Relaxed structures: I4/mmm Gd2BiO2(001) on Fm-3m TiC(100)

8 cells of Gd2BiO2(001) on 13 of TiC(100), with [110] along [015]; the film is strained by +0.4% and +0.4% in the plane and −0.1% along its normal. The learned potential PET-MAD placed the film on the substrate, for up to three pairs of terminations. DFT then relaxed up to 6 Å on each side of the interface, with the rest of the substrate held and the rest of the film rigid, and the same atoms of each slab alone.

The interface (16 Bi, 78 C, 32 Gd, 32 O and 78 Ti atoms), relaxed in r2SCAN+rVV10:
236
Lattice="-9.1767 -6.1178 0 6.1178 -9.1767 0 0 0 38.4" pbc="T T F"
C -3.06 -12.236 6.922
C -0.001 -12.236 6.922
C -6.119 -9.177 6.922
C -3.06 -9.177 6.922
C -0.001 -9.177 6.922
C 3.058 -9.177 6.922
C -6.119 -6.118 6.922
C -3.06 -6.118 6.922
C -0.001 -6.118 6.922
C 3.058 -6.118 6.922
C -3.06 -3.059 6.922
C -0.001 -3.059 6.922
C -0.001 0 6.922
Ti -1.531 -13.764 7.023
Ti -4.59 -10.706 7.023
Ti -1.531 -10.706 7.023
Ti 1.528 -10.706 7.023
Ti -7.649 -7.647 7.023
Ti -4.59 -7.647 7.023
Ti -1.531 -7.647 7.023
Ti 1.528 -7.647 7.023
Ti 4.587 -7.647 7.023
Ti -4.59 -4.588 7.023
Ti -1.531 -4.588 7.023
Ti 1.528 -4.588 7.023
Ti -1.531 -1.529 7.023
C -1.531 -13.766 9.095
Ti -3.06 -12.234 9.112
Ti -0.001 -12.234 9.112
C -4.59 -10.707 9.095
C -1.531 -10.707 9.095
C 1.528 -10.707 9.095
Ti -6.119 -9.175 9.112
Ti -3.06 -9.175 9.112
Ti -0.001 -9.175 9.112
Ti 3.058 -9.175 9.112
Ti 6.117 -9.175 9.112
C -7.649 -7.648 9.095
C -4.59 -7.648 9.095
C -1.531 -7.648 9.095
C 1.528 -7.648 9.095
C 4.587 -7.648 9.095
Ti -6.119 -6.116 9.112
Ti -3.06 -6.116 9.112
Ti -0.001 -6.116 9.112
Ti 3.058 -6.116 9.112
C -4.59 -4.589 9.095
C -1.531 -4.589 9.095
C 1.528 -4.589 9.095
Ti -3.06 -3.057 9.112
Ti -0.001 -3.057 9.112
C -1.531 -1.53 9.095
C -3.059 -12.236 11.249
C 0 -12.236 11.249
C -6.118 -9.178 11.249
C -3.059 -9.178 11.249
C 0 -9.178 11.249
C 3.058 -9.178 11.249
C -6.118 -6.119 11.249
C -3.059 -6.119 11.249
C 0 -6.119 11.249
C 3.059 -6.119 11.249
C -3.059 -3.06 11.249
C 0 -3.06 11.249
C 0 -0.001 11.249
Ti -1.53 -13.763 11.256
Ti -4.589 -10.704 11.256
Ti -1.531 -10.704 11.256
Ti 1.528 -10.704 11.256
Ti -7.648 -7.645 11.256
Ti -4.589 -7.645 11.256
Ti -1.531 -7.645 11.256
Ti 1.528 -7.645 11.256
Ti 4.587 -7.645 11.256
Ti -4.589 -4.586 11.256
Ti -1.53 -4.586 11.256
Ti 1.528 -4.586 11.256
Ti -1.531 -1.527 11.256
C -1.532 -13.764 13.403
Ti -3.067 -12.233 13.385
Ti 0 -12.227 13.383
C -4.593 -10.705 13.431
C -1.534 -10.698 13.422
C 1.529 -10.699 13.429
Ti -6.117 -9.184 13.396
Ti -3.059 -9.169 13.397
Ti -0.005 -9.166 13.405
Ti 3.05 -9.176 13.399
C -7.645 -7.654 13.417
C -4.583 -7.647 13.426
C -1.528 -7.644 13.439
C 1.526 -7.645 13.44
C 4.58 -7.649 13.422
Ti -6.112 -6.12 13.38
Ti -3.049 -6.113 13.401
Ti 0.001 -6.117 13.415
Ti 3.05 -6.123 13.405
C -4.583 -4.583 13.418
C -1.527 -4.588 13.438
C 1.528 -4.591 13.439
Ti -3.054 -3.057 13.396
Ti 0.005 -3.068 13.401
C -1.531 -1.533 13.429
Ti -0.004 -0.005 13.382
Ti -1.533 -13.765 15.474
Ti -4.593 -10.712 15.522
Ti -1.546 -10.695 15.513
Ti 1.521 -10.699 15.523
Ti -7.634 -7.657 15.504
Ti 4.577 -7.662 15.514
Ti -4.58 -7.642 15.517
C -6.109 -6.109 15.543
Ti -4.58 -4.573 15.503
Ti -1.527 -1.536 15.517
C -3.071 -12.244 15.56
C -0.011 -12.226 15.553
C -6.105 -9.177 15.602
C -3.069 -9.175 15.609
C -0.013 -9.178 15.621
C 3.057 -9.188 15.611
Ti 1.519 -7.652 15.563
Ti -1.534 -7.635 15.558
C -3.06 -6.104 15.61
C 0 -6.116 15.646
C 3.061 -6.128 15.622
Ti -1.518 -4.581 15.553
Ti 1.538 -4.598 15.557
C 0.011 -3.058 15.612
C -3.059 -3.048 15.603
C 0.005 -0.012 15.551
Ti -0.051 -12.242 17.539
Ti -9.129 -6.13 17.538
Ti -6.116 -6.074 17.523
Ti -3.062 -12.289 17.552
Ti -3.082 -9.184 17.636
Ti 3.073 -9.207 17.639
Ti -6.088 -9.149 17.625
Ti -3.09 -6.068 17.636
Ti -3.082 -3.037 17.626
Ti 0.046 -3.031 17.639
C -1.533 -13.774 17.739
Ti -0.043 -9.205 17.655
Ti 3.087 -6.157 17.656
Ti 0 -6.11 17.697
C 4.615 -7.692 17.849
C -7.602 -7.621 17.824
C -4.62 -4.548 17.83
C -4.582 -10.727 17.938
C -1.571 -10.737 17.857
C 1.499 -10.716 17.91
C 1.535 -7.663 17.884
C -4.593 -7.61 17.898
C -1.549 -7.649 17.89
C -1.538 -4.566 17.895
C 1.55 -4.577 17.887
C -1.501 -1.529 17.93
Gd 0.812 -12.083 20.345
Gd -3.062 -11.297 20.344
Gd 5.314 -9.05 20.342
Gd -6.097 -6.793 20.342
Gd 1.531 -8.27 20.391
Gd -2.27 -7.514 20.383
Gd 2.296 -4.471 20.38
Gd -1.514 -3.702 20.373
O -3.436 -13.238 21.375
O -1.126 -11.717 21.383
O -4.957 -10.953 21.447
O 1.159 -10.198 21.443
O -2.67 -9.429 21.408
O -6.489 -8.662 21.405
O 3.452 -8.665 21.414
O -0.373 -7.899 21.433
O -4.204 -7.137 21.433
O -8.033 -6.372 21.371
O 1.923 -6.367 21.427
O -1.904 -5.605 21.427
O -5.724 -4.851 21.377
O 0.388 -4.072 21.418
O -3.433 -3.308 21.401
O -1.144 -1.774 21.439
Gd -1.519 -13.635 22.536
Gd 3.072 -10.579 22.612
Gd -0.754 -9.835 22.603
Gd -4.582 -9.043 22.611
Gd 3.858 -6.745 22.601
Gd 0.006 -5.981 22.624
Gd -3.838 -5.225 22.59
Gd 0.768 -2.139 22.589
Bi 0.772 -12.106 24.752
Bi -3.051 -11.341 24.752
Bi 5.361 -9.047 24.752
Bi 1.537 -8.282 24.752
Bi -2.287 -7.517 24.752
Bi -6.11 -6.753 24.752
Bi 2.302 -4.458 24.752
Bi -1.522 -3.694 24.752
Gd -1.532 -13.633 26.948
Gd 3.057 -10.575 26.948
Gd -0.767 -9.81 26.948
Gd -4.59 -9.045 26.948
Gd 3.822 -6.751 26.948
Gd -0.002 -5.986 26.948
Gd -3.826 -5.221 26.948
Gd 0.763 -2.163 26.948
O -3.442 -13.252 28.021
O -1.147 -11.721 28.02
O -4.971 -10.957 28.02
O 1.146 -10.193 28.021
O -2.677 -9.428 28.021
O -6.501 -8.664 28.021
O 3.441 -8.662 28.02
O -0.382 -7.898 28.02
O -4.206 -7.133 28.02
O -8.03 -6.368 28.02
O 1.911 -6.369 28.021
O -1.913 -5.605 28.021
O -5.736 -4.84 28.021
O 0.383 -4.074 28.02
O -3.441 -3.309 28.02
O -1.148 -1.781 28.021
Gd 0.762 -12.105 29.116
Gd -3.061 -11.34 29.116
Gd 5.351 -9.046 29.116
Gd 1.527 -8.281 29.116
Gd -2.297 -7.516 29.116
Gd -6.12 -6.752 29.116
Gd 2.292 -4.457 29.116
Gd -1.532 -3.693 29.116
Bi -1.537 -13.636 31.578
Bi 3.052 -10.577 31.578
Bi -0.772 -9.812 31.578
Bi -4.596 -9.048 31.578
Bi 3.816 -6.754 31.578
Bi -0.007 -5.989 31.578
Bi -3.831 -5.224 31.578
Bi 0.758 -2.165 31.578

The strained slab of I4/mmm Gd2BiO2(001) alone (16 Bi, 32 Gd and 32 O atoms), relaxed in r2SCAN+rVV10:
80
Lattice="-9.1767 -6.1178 0 6.1178 -9.1767 0 0 0 25.6" pbc="T T F"
Gd 0.778 -12.103 7.197
Gd -3.045 -11.339 7.197
Gd 5.367 -9.045 7.197
Gd 1.543 -8.28 7.197
Gd -2.281 -7.515 7.197
Gd -6.104 -6.75 7.197
Gd 2.308 -4.456 7.197
Gd -1.516 -3.692 7.197
O -3.428 -13.251 8.19
O -1.134 -11.721 8.19
O -4.957 -10.957 8.19
O 1.161 -10.192 8.19
O -2.663 -9.427 8.19
O -6.487 -8.662 8.19
O 3.455 -8.662 8.19
O -0.369 -7.898 8.19
O -4.192 -7.133 8.19
O -8.016 -6.368 8.19
O 1.925 -6.368 8.19
O -1.898 -5.603 8.19
O -5.722 -4.839 8.19
O 0.396 -4.074 8.19
O -3.428 -3.309 8.19
O -1.133 -1.78 8.19
Gd -1.516 -13.633 9.439
Gd 3.072 -10.574 9.439
Gd -0.751 -9.809 9.439
Gd -4.575 -9.045 9.439
Gd 3.837 -6.75 9.439
Gd 0.013 -5.986 9.439
Gd -3.81 -5.221 9.439
Gd 0.778 -2.162 9.439
Bi 0.778 -12.104 11.489
Bi -3.046 -11.34 11.489
Bi 5.366 -9.046 11.489
Bi 1.542 -8.281 11.489
Bi -2.281 -7.516 11.489
Bi -6.105 -6.751 11.489
Bi 2.307 -4.457 11.489
Bi -1.517 -3.692 11.489
Gd -1.526 -13.632 13.684
Gd 3.062 -10.573 13.684
Gd -0.761 -9.809 13.684
Gd -4.585 -9.044 13.684
Gd 3.827 -6.75 13.684
Gd 0.003 -5.985 13.684
Gd -3.82 -5.22 13.684
Gd 0.768 -2.162 13.684
O -3.437 -13.251 14.758
O -1.142 -11.72 14.757
O -4.965 -10.956 14.757
O 1.152 -10.192 14.758
O -2.672 -9.427 14.758
O -6.496 -8.662 14.758
O 3.447 -8.661 14.757
O -0.377 -7.897 14.757
O -4.2 -7.132 14.757
O -8.024 -6.367 14.757
O 1.916 -6.368 14.758
O -1.907 -5.604 14.758
O -5.731 -4.839 14.758
O 0.388 -4.073 14.757
O -3.436 -3.308 14.757
O -1.143 -1.78 14.758
Gd 0.768 -12.104 15.852
Gd -3.056 -11.339 15.852
Gd 5.356 -9.045 15.852
Gd 1.532 -8.28 15.852
Gd -2.291 -7.515 15.852
Gd -6.115 -6.75 15.852
Gd 2.297 -4.456 15.852
Gd -1.527 -3.692 15.852
Bi -1.531 -13.635 18.315
Bi 3.057 -10.576 18.315
Bi -0.767 -9.811 18.315
Bi -4.59 -9.047 18.315
Bi 3.822 -6.752 18.315
Bi -0.002 -5.988 18.315
Bi -3.826 -5.223 18.315
Bi 0.763 -2.164 18.315

The interface (16 Bi, 78 C, 32 Gd, 32 O and 78 Ti atoms), relaxed in r2SCAN+rVV10:
236
Lattice="-9.1767 -6.1178 0 6.1178 -9.1767 0 0 0 38.4" pbc="T T F"
C -3.06 -12.236 7.187
C -0.001 -12.236 7.187
C -6.119 -9.177 7.187
C -3.06 -9.177 7.187
C -0.001 -9.177 7.187
C 3.058 -9.177 7.187
C -6.119 -6.118 7.187
C -3.06 -6.118 7.187
C -0.001 -6.118 7.187
C 3.058 -6.118 7.187
C -3.06 -3.059 7.187
C -0.001 -3.059 7.187
C -0.001 0 7.187
Ti -1.531 -13.764 7.288
Ti -4.59 -10.706 7.288
Ti -1.531 -10.706 7.288
Ti 1.528 -10.706 7.288
Ti -7.649 -7.647 7.288
Ti -4.59 -7.647 7.288
Ti -1.531 -7.647 7.288
Ti 1.528 -7.647 7.288
Ti 4.587 -7.647 7.288
Ti -4.59 -4.588 7.288
Ti -1.531 -4.588 7.288
Ti 1.528 -4.588 7.288
Ti -1.531 -1.529 7.288
C -1.531 -13.766 9.361
Ti -3.06 -12.234 9.377
Ti -0.001 -12.234 9.377
C -4.59 -10.707 9.361
C -1.531 -10.707 9.361
C 1.528 -10.707 9.361
Ti -6.119 -9.175 9.377
Ti -3.06 -9.175 9.377
Ti -0.001 -9.175 9.377
Ti 3.058 -9.175 9.377
Ti 6.117 -9.175 9.377
C -7.649 -7.648 9.361
C -4.59 -7.648 9.361
C -1.531 -7.648 9.361
C 1.528 -7.648 9.361
C 4.587 -7.648 9.361
Ti -6.119 -6.116 9.377
Ti -3.06 -6.116 9.377
Ti -0.001 -6.116 9.377
Ti 3.058 -6.116 9.377
C -4.59 -4.589 9.361
C -1.531 -4.589 9.361
C 1.528 -4.589 9.361
Ti -3.06 -3.057 9.377
Ti -0.001 -3.057 9.377
C -1.531 -1.53 9.361
Ti -1.53 -13.763 11.521
C -3.059 -12.236 11.514
C 0 -12.236 11.514
Ti -4.589 -10.704 11.521
Ti -1.531 -10.704 11.521
Ti 1.528 -10.704 11.521
C -6.118 -9.178 11.514
C -3.059 -9.178 11.514
C 0 -9.178 11.514
C 3.058 -9.178 11.514
Ti -7.648 -7.645 11.521
Ti -4.589 -7.645 11.521
Ti -1.531 -7.645 11.521
Ti 1.528 -7.645 11.521
Ti 4.587 -7.645 11.521
C -6.118 -6.119 11.514
C -3.059 -6.119 11.514
C 0 -6.119 11.514
C 3.059 -6.119 11.514
Ti -4.589 -4.586 11.521
Ti -1.53 -4.586 11.521
Ti 1.528 -4.586 11.521
C -3.059 -3.06 11.514
C 0 -3.06 11.514
Ti -1.531 -1.527 11.521
C 0 -0.001 11.514
C -1.534 -13.76 13.704
Ti -3.062 -12.232 13.673
Ti -0.005 -12.239 13.669
C -4.58 -10.704 13.717
C -1.538 -10.706 13.717
C 1.523 -10.704 13.677
Ti -6.114 -9.172 13.669
Ti -3.056 -9.179 13.673
Ti -0.001 -9.181 13.671
Ti 3.055 -9.177 13.662
Ti 6.112 -9.173 13.666
C -4.585 -7.651 13.704
C -1.534 -7.653 13.701
C -7.644 -7.647 13.677
C 1.529 -7.646 13.681
C 4.592 -7.64 13.701
Ti -6.118 -6.117 13.666
Ti -3.054 -6.121 13.666
Ti 0.003 -6.117 13.662
Ti 3.059 -6.113 13.671
C -4.592 -4.587 13.677
C -1.533 -4.593 13.666
C 1.535 -4.589 13.677
Ti -3.063 -3.063 13.654
Ti 0.004 -3.054 13.654
C -1.527 -1.524 13.666
C -3.063 -15.286 15.85
Ti -1.54 -13.772 15.814
Ti -4.6 -10.701 15.831
Ti -1.517 -10.712 15.831
Ti 1.534 -10.72 15.79
C 3.062 -9.172 15.829
Ti 4.57 -7.652 15.809
Ti -7.653 -7.649 15.792
Ti -4.578 -7.641 15.813
Ti -1.51 -7.643 15.809
Ti 1.529 -7.647 15.793
C -6.118 -6.118 15.848
C -3.055 -6.126 15.85
C -0.003 -6.123 15.829
Ti -4.582 -4.587 15.792
Ti -1.521 -4.575 15.78
Ti 1.525 -4.574 15.79
C -3.059 -3.056 15.802
C 0 -3.062 15.802
Ti -1.538 -1.542 15.78
C -3.063 -12.237 15.939
C -0.011 -12.236 15.869
C -6.106 -9.176 15.869
C -3.055 -9.176 15.939
C -0.011 -9.18 15.862
C 3.07 -6.114 15.862
Ti 0.076 -12.257 17.932
Ti -6.193 -9.157 17.933
Ti 0.078 -9.179 17.924
Ti 3.032 -9.22 17.883
Ti -6.117 -6.118 17.887
Ti 0.027 -6.074 17.883
Ti 2.982 -6.116 17.924
Ti -3.023 -6.045 17.898
Ti -3.049 -3.064 17.898
Ti -0.009 -3.054 17.898
Ti -0.035 -0.073 17.899
Ti -3.071 -12.263 17.99
C 1.543 -10.697 17.972
Ti -3.046 -9.15 17.99
C -7.662 -7.67 17.972
C 1.53 -7.647 17.975
C -4.573 -4.566 17.971
C -1.538 -4.586 17.955
C 1.517 -4.598 17.971
C -1.52 -1.532 17.956
C -1.526 -13.788 18.106
C 4.568 -7.661 18.114
C -4.591 -7.625 18.107
C -1.508 -7.634 18.113
C -4.596 -10.698 18.172
C -1.52 -10.716 18.172
Bi -4.505 -6.945 20.342
Bi -7.718 -5.295 20.341
Bi -1.108 -10.924 20.435
Bi -4.999 -10.497 20.436
Bi 3.921 -7.858 20.358
Bi -0.856 -7.445 20.356
Bi 0.064 -3.344 20.713
Bi -3.106 -2.798 20.716
Gd 1.237 -9.616 22.649
Gd 1.846 -5.7 22.65
Gd -3.387 -12.596 22.69
Gd -2.709 -8.836 22.691
Gd -6.594 -8.08 22.711
Gd -5.618 -4.177 22.712
Gd -1.906 -4.937 22.838
Gd -1.131 -1.201 22.837
O -1.461 -12.974 23.744
O -0.732 -9.213 23.681
O -4.634 -8.459 23.745
O 1.542 -7.658 23.667
O -6.106 -6.128 23.7
O 3.814 -6.102 23.683
O 0.8 -11.454 23.801
O -3.047 -10.716 23.808
O 5.396 -8.373 23.778
O -2.314 -6.942 23.78
O 2.283 -3.861 23.801
O 3.067 -9.912 23.858
O 0.015 -5.403 23.858
O -3.825 -4.618 23.915
O 0.789 -1.521 23.913
O -1.518 -3.069 23.989
Gd -1.116 -11.079 24.943
Gd -4.978 -10.354 24.944
Gd 3.452 -7.979 24.918
Gd -0.369 -7.337 24.918
Gd -4.23 -6.564 24.954
Gd -7.982 -5.692 24.952
Gd 0.413 -3.475 25.039
Gd -3.449 -2.663 25.039
Bi -3.429 -12.628 27.071
Bi 1.16 -9.569 27.071
Bi -2.664 -8.804 27.071
Bi -6.488 -8.04 27.071
Bi 1.924 -5.745 27.071
Bi -1.899 -4.981 27.071
Bi -5.723 -4.216 27.071
Bi -1.135 -1.157 27.071
Gd -1.139 -11.094 29.112
Gd -4.962 -10.33 29.112
Gd 3.45 -8.036 29.112
Gd -0.374 -7.271 29.112
Gd -4.198 -6.506 29.112
Gd -8.021 -5.741 29.112
Gd 0.391 -3.447 29.112
Gd -3.433 -2.682 29.112
O -1.519 -13.005 30.333
O 0.776 -11.478 30.331
O -3.047 -10.713 30.331
O 3.07 -9.946 30.333
O -0.754 -9.182 30.333
O -4.578 -8.417 30.333
O 5.365 -8.419 30.331
O 1.541 -7.654 30.331
O -2.283 -6.889 30.331
O -6.106 -6.125 30.331
O 3.834 -6.123 30.333
O 0.011 -5.358 30.333
O -3.813 -4.593 30.333
O 2.306 -3.83 30.331
O -1.518 -3.066 30.331
O 0.775 -1.534 30.333
Gd -3.431 -12.623 31.272
Gd 1.158 -9.564 31.272
Gd -2.666 -8.799 31.272
Gd -6.49 -8.035 31.272
Gd 1.922 -5.74 31.272
Gd -1.901 -4.976 31.272
Gd -5.725 -4.211 31.272
Gd -1.137 -1.152 31.272

The strained slab of I4/mmm Gd2BiO2(001) alone (16 Bi, 32 Gd and 32 O atoms), relaxed in r2SCAN+rVV10:
80
Lattice="-9.1767 -6.1178 0 6.1178 -9.1767 0 0 0 25.6" pbc="T T F"
Bi -2.192 -14.509 7.223
Bi -1.573 -11.401 7.224
Bi -4.686 -10.778 7.231
Bi 3.873 -7.773 7.23
Bi -0.641 -6.844 7.229
Bi -3.753 -6.224 7.225
Bi -0.022 -3.736 7.228
Bi -3.133 -3.113 7.224
Gd 1.167 -9.574 9.647
Gd -6.486 -8.05 9.648
Gd -2.66 -8.812 9.712
Gd 1.929 -5.753 9.71
Gd -5.72 -4.224 9.703
Gd -1.131 -1.165 9.704
Gd -3.426 -12.635 9.847
Gd -1.894 -4.989 9.848
O 0.786 -11.466 10.766
O 3.052 -9.954 10.77
O -0.725 -9.198 10.771
O -4.595 -8.425 10.772
O 1.542 -7.687 10.773
O -6.106 -6.158 10.767
O 2.315 -3.818 10.774
O 0.805 -1.552 10.769
O -1.476 -13.026 10.891
O -3.035 -10.687 10.896
O 5.362 -8.467 10.893
O -2.285 -6.937 10.896
O 3.803 -6.129 10.897
O 0.053 -5.377 10.896
O -3.845 -4.598 10.892
O -1.506 -3.039 10.892
Gd -1.101 -11.09 11.965
Gd -4.973 -10.315 11.969
Gd 3.432 -8.067 11.968
Gd -0.347 -7.309 11.969
Gd -4.219 -6.534 11.966
Gd -7.995 -5.781 11.964
Gd 0.425 -3.439 11.967
Gd -3.443 -2.667 11.964
Bi -3.422 -12.636 14.128
Bi 1.166 -9.578 14.128
Bi -2.658 -8.813 14.128
Bi -6.481 -8.048 14.128
Bi 1.931 -5.754 14.128
Bi -1.893 -4.989 14.128
Bi -5.716 -4.225 14.128
Bi -1.128 -1.166 14.128
Gd -1.132 -11.103 16.169
Gd -4.956 -10.338 16.169
Gd 3.456 -8.044 16.169
Gd -0.368 -7.279 16.169
Gd -4.191 -6.515 16.169
Gd -8.015 -5.75 16.169
Gd 0.397 -3.456 16.169
Gd -3.426 -2.691 16.169
O -1.512 -13.014 17.391
O 0.783 -11.486 17.388
O -3.041 -10.721 17.388
O 3.076 -9.955 17.391
O -0.748 -9.19 17.391
O -4.571 -8.425 17.391
O 5.371 -8.427 17.388
O 1.547 -7.662 17.388
O -2.276 -6.898 17.388
O -6.1 -6.133 17.388
O 3.841 -6.131 17.391
O 0.017 -5.367 17.391
O -3.807 -4.602 17.391
O 2.312 -3.839 17.388
O -1.512 -3.074 17.388
O 0.782 -1.543 17.391
Gd -3.424 -12.631 18.329
Gd 1.164 -9.572 18.329
Gd -2.66 -8.808 18.329
Gd -6.483 -8.043 18.329
Gd 1.929 -5.749 18.329
Gd -1.895 -4.984 18.329
Gd -5.719 -4.219 18.329
Gd -1.13 -1.16 18.329
